Relaxed surfaces of LaRh5Si2 (Immm)

Miller indices refer to the conventional cell with roughly a = 3.9 Å, b = 6.7 Å, c = 10.0 Å. A slab's termination, or an adsorbate's site, needn't be the most stable one. Unless it was free, the lattice is the bulk crystal's, which may come from another functional.

A (103) slab (3 La, 15 Rh and 6 Si atoms), relaxed in RPBE:
24
Lattice="6.7939 0 0 -3.3969 7.7273 0 0 0 22.2536" pbc="T T F"
Si 3.397 1.617 7.964
Rh 2.047 3.51 8.577
Rh 4.747 3.51 8.577
La 0 5.911 8.641
Rh 3.397 6.047 8.594
Rh 1.429 0.674 8.824
Rh 5.365 0.674 8.824
Si 0 2.675 9.266
Si 3.397 4.531 10.338
Rh -2.03 6.514 10.949
Rh 2.03 6.514 10.949
Rh 0 1.273 11.127
La 3.397 1.273 11.127
Rh -1.367 3.759 11.305
Rh 1.367 3.759 11.305
Si 0 5.742 11.916
Si 3.397 7.598 12.988
Rh 1.429 1.872 13.43
Rh 5.365 1.872 13.43
La 3.397 4.362 13.613
Rh 0 4.226 13.659
Rh -1.35 6.763 13.676
Rh 1.35 6.763 13.676
Si 3.397 0.929 14.289

A (103) slab with H added as an adsorbate (1 H, 3 La, 15 Rh and 6 Si atoms), relaxed in RPBE with the first 13 atoms held:
25
Lattice="6.7939 0 0 -3.3969 7.7273 0 0 0 22.2536" pbc="T T F"
Si 3.397 1.617 6.714
Rh 2.047 3.51 7.327
Rh 4.747 3.51 7.327
Rh 3.397 6.047 7.344
La 0 5.911 7.391
Rh 1.429 0.674 7.574
Rh 5.365 0.674 7.574
Si 0 2.675 8.016
Si 3.397 4.531 9.088
Rh -2.03 6.514 9.699
Rh 2.03 6.514 9.699
Rh 0 1.273 9.877
La 3.397 1.273 9.877
Rh -1.366 3.756 10.046
Rh 1.368 3.755 10.048
Si 0 5.738 10.678
Si 3.395 7.599 11.741
Rh 1.418 1.881 12.165
Rh 5.374 1.883 12.163
Rh -0.001 4.232 12.44
La 3.4 4.356 12.362
Rh -1.34 6.786 12.47
Rh 1.339 6.782 12.472
Si 3.397 0.996 13.02
H 0.01 5.717 13.446
